Relaxed crystal structures

Mo5Al22 (Fdd2), relaxed in r2SCAN:
{"group": "Fdd2", "cell": {"a": 9.146, "b": 73.176, "c": 4.901}, "sites": [["Mo", "8a", 0, 0, 0], ["Mo", "16b", 0.0327, 0.141, 0.7692], ["Mo", "16b", 0.1082, 0.3048, 0.7514], ["Al", "16b", 0.0032, 0.3415, 0.7565], ["Al", "16b", 0.0157, 0.1041, 0.8211], ["Al", "16b", 0.0221, 0.2411, 0.5784], ["Al", "16b", 0.0292, 0.4162, 0.8404], ["Al", "16b", 0.04, 0.0188, 0.4983], ["Al", "16b", 0.0409, 0.1221, 0.2988], ["Al", "16b", 0.0688, 0.3242, 0.2455], ["Al", "16b", 0.0727, 0.2222, 0.0924], ["Al", "16b", 0.0849, 0.4354, 0.328], ["Al", "16b", 0.1022, 0.0367, 0.0005], ["Al", "16b", 0.1203, 0.203, 0.5793]]}

Al16GeAs15 (I-43m), relaxed in r2SCAN:
{"group": "I-43m", "cell": {"a": 11.371}, "sites": [["Ge", "2a", 0, 0, 0], ["As", "6b", 0, 0.5, 0.5], ["As", "24g", 0.2506, 0.2506, 0.0003], ["Al", "8c", 0.1245, 0.1245, 0.1245], ["Al", "24g", 0.3754, 0.3754, 0.1254]]}

ZnAl2 (P-3m1), relaxed in r2SCAN:
{"group": "P-3m1", "cell": {"a": 2.813, "c": 13.547}, "sites": [["Zn", "2d", "1/3", "2/3", 0.0795], ["Al", "2c", 0, 0, 0.2441], ["Al", "2d", "2/3", "1/3", 0.4143]]}

HgAl9 (P4/nmm), no spin, relaxed in r2SCAN:
{"group": "P4/nmm", "origin": 2, "cell": {"a": 2.844, "c": 42.005}, "sites": [["Hg", "2c", 0.25, 0.25, 0.0366], ["Al", "2c", 0.75, 0.75, 0.099], ["Al", "2c", 0.25, 0.25, 0.1464], ["Al", "2c", 0.75, 0.75, 0.1939], ["Al", "2c", 0.25, 0.25, 0.2412], ["Al", "2c", 0.75, 0.75, 0.2882], ["Al", "2c", 0.25, 0.25, 0.3352], ["Al", "2c", 0.75, 0.75, 0.3824], ["Al", "2c", 0.25, 0.25, 0.4294], ["Al", "2c", 0.75, 0.75, 0.4765]]}

Ga2Al7 (P-3m1), relaxed in r2SCAN:
{"group": "P-3m1", "cell": {"a": 2.843, "c": 20.899}, "sites": [["Al", "1a", 0, 0, 0], ["Al", "2d", "1/3", "2/3", 0.1098], ["Al", "2d", "2/3", "1/3", 0.2197], ["Al", "2c", 0, 0, 0.3297], ["Ga", "2d", "1/3", "2/3", 0.4416]]}

Ga2Al7 (R-3m), relaxed in r2SCAN:
{"group": "R-3m", "cell": {"a": 2.841, "c": 62.884}, "sites": [["Al", "3a", 0, 0, 0], ["Al", "6c", 0, 0, 0.3699], ["Al", "6c", 0, 0, 0.7396], ["Al", "6c", 0, 0, 0.1094], ["Ga", "6c", 0, 0, 0.4791]]}

Al7Ge2 (R-3m), relaxed in r2SCAN:
{"group": "R-3m", "cell": {"a": 2.846, "c": 63.83}, "sites": [["Al", "3a", 0, 0, 0], ["Al", "6c", 0, 0, 0.3693], ["Al", "6c", 0, 0, 0.7387], ["Al", "6c", 0, 0, 0.1079], ["Ge", "6c", 0, 0, 0.4781]]}

Ga2Al7 (Immm), relaxed in r2SCAN:
{"group": "Immm", "cell": {"a": 8.623, "b": 8.578, "c": 3.926}, "sites": [["Al", "2a", 0, 0, 0], ["Ga", "4e", 0.3292, 0, 0], ["Al", "4g", 0, 0.3326, 0], ["Al", "8n", 0.335, 0.3329, 0]]}

Ga2Al7 (P4/mmm), relaxed in r2SCAN:
{"group": "P4/mmm", "cell": {"a": 2.836, "c": 18.391}, "sites": [["Al", "1a", 0, 0, 0], ["Al", "2h", 0.5, 0.5, 0.1086], ["Al", "2g", 0, 0, 0.2165], ["Al", "2h", 0.5, 0.5, 0.3248], ["Ga", "2g", 0, 0, 0.4306]]}
